Relaxed structures from a DFT study of a 3-layer stack of WSe2 in AbA BcB AbA stacking; sites lettered from the bottom, anions in capitals

They can include metastable forms, forms that only their symmetry keeps from distorting, and reference structures, such as a clean host or a free molecule. Many lattices were held, and may come from another functional.

A free-standing sheet (6 Se and 3 W atoms), relaxed in r2SCAN+rVV10:
9
Lattice="2.8606 -1.6516 0 2.8606 1.6516 0 0 0 31" pbc="T T F"
Se 0 0 7.216
W 1.907 0 8.883
Se 0 0 10.551
Se 1.907 0 13.833
W 3.814 0 15.5
Se 1.907 0 17.167
Se 0 0 20.449
W 1.907 0 22.117
Se 0 0 23.784

A free-standing sheet (6 Se and 3 W atoms), relaxed in rev-vdW-DF2:
9
Lattice="2.857 -1.6495 0 2.857 1.6495 0 0 0 31" pbc="T T F"
Se 0 0 7.254
W 1.905 0 8.94
Se 0 0 10.629
Se 1.905 0 13.812
W 3.809 0 15.5
Se 1.905 0 17.188
Se 0 0 20.371
W 1.905 0 22.06
Se 0 0 23.746

A free-standing sheet (6 Se and 3 W atoms), relaxed in LDA:
9
Lattice="2.8167 -1.6262 0 2.8167 1.6262 0 0 0 31" pbc="T T F"
Se 0 0 7.404
W 1.878 0 9.074
Se 0 0 10.748
Se 1.878 0 13.828
W 3.756 0 15.5
Se 1.878 0 17.172
Se 0 0 20.252
W 1.878 0 21.926
Se 0 0 23.596
